Relaxed structures: MgHg3Te4

In MgHg3Te4, every Mg atom was replaced by Be, Zn or Pb. Each began in the structure of MgHg3Te4, and the atoms and the lattice relaxed within its symmetry.

MgHg3Te4 (P-43m), relaxed in r2SCAN (our DFT code):
{"group": "P-43m", "cell": {"a": 6.545}, "sites": [["Hg", "3c", 0, 0.5, 0.5], ["Mg", "1a", 0, 0, 0], ["Te", "4e", 0.2472, 0.2472, 0.2472]]}

MgHg3Te4 (P-43m), relaxed in AM05 (VASP):
{"group": "P-43m", "cell": {"a": 6.527}, "sites": [["Hg", "3c", 0, 0.5, 0.5], ["Mg", "1a", 0, 0, 0], ["Te", "4e", 0.2484, 0.2484, 0.2484]]}

MgHg3Te4 (P-43m), relaxed in TPSS (VASP):
{"group": "P-43m", "cell": {"a": 6.606}, "sites": [["Hg", "3c", 0, 0.5, 0.5], ["Mg", "1a", 0, 0, 0], ["Te", "4e", 0.247, 0.247, 0.247]]}

MgHg3Te4 (P-43m), relaxed in M06-SX (VASP):
{"group": "P-43m", "cell": {"a": 6.536}, "sites": [["Hg", "3c", 0, 0.5, 0.5], ["Mg", "1a", 0, 0, 0], ["Te", "4e", 0.2465, 0.2465, 0.2465]]}

MgHg3Te4 (P-43m), relaxed in PBEsol+D3 (SIESTA):
{"group": "P-43m", "cell": {"a": 6.453}, "sites": [["Hg", "3c", 0, 0.5, 0.5], ["Mg", "1a", 0, 0, 0], ["Te", "4e", 0.2482, 0.2482, 0.2482]]}

BeHg3Te4 (P-43m), relaxed in r2SCAN (our DFT code):
{"group": "P-43m", "cell": {"a": 6.335}, "sites": [["Be", "1a", 0, 0, 0], ["Hg", "3c", 0, 0.5, 0.5], ["Te", "4e", 0.2269, 0.2269, 0.2269]]}

BeHg3Te4 (P-43m), relaxed in AM05 (VASP):
{"group": "P-43m", "cell": {"a": 6.305}, "sites": [["Be", "1a", 0, 0, 0], ["Hg", "3c", 0, 0.5, 0.5], ["Te", "4e", 0.227, 0.227, 0.227]]}

BeHg3Te4 (P-43m), relaxed in HSE06 (our DFT code):
{"group": "P-43m", "cell": {"a": 6.322}, "sites": [["Be", "1a", 0, 0, 0], ["Hg", "3c", 0, 0.5, 0.5], ["Te", "4e", 0.2269, 0.2269, 0.2269]]}

ZnHg3Te4 (P-43m), relaxed in AM05 (VASP):
{"group": "P-43m", "cell": {"a": 6.43}, "sites": [["Hg", "3c", 0, 0.5, 0.5], ["Te", "4e", 0.2392, 0.2392, 0.2392], ["Zn", "1a", 0, 0, 0]]}

ZnHg3Te4 (P-43m), relaxed in TPSS (VASP):
{"group": "P-43m", "cell": {"a": 6.514}, "sites": [["Hg", "3c", 0, 0.5, 0.5], ["Te", "4e", 0.2386, 0.2386, 0.2386], ["Zn", "1a", 0, 0, 0]]}

ZnHg3Te4 (P-43m), relaxed in PBEsol+D3 (SIESTA):
{"group": "P-43m", "cell": {"a": 6.373}, "sites": [["Hg", "3c", 0, 0.5, 0.5], ["Te", "4e", 0.2402, 0.2402, 0.2402], ["Zn", "1a", 0, 0, 0]]}

PbHg3Te4 (P-43m), relaxed in r2SCAN (our DFT code):
{"group": "P-43m", "cell": {"a": 6.761}, "sites": [["Hg", "3c", 0, 0.5, 0.5], ["Pb", "1a", 0, 0, 0], ["Te", "4e", 0.2652, 0.2652, 0.2652]]}

PbHg3Te4 (P-43m), relaxed in AM05 (VASP):
{"group": "P-43m", "cell": {"a": 6.731}, "sites": [["Hg", "3c", 0, 0.5, 0.5], ["Pb", "1a", 0, 0, 0], ["Te", "4e", 0.2652, 0.2652, 0.2652]]}
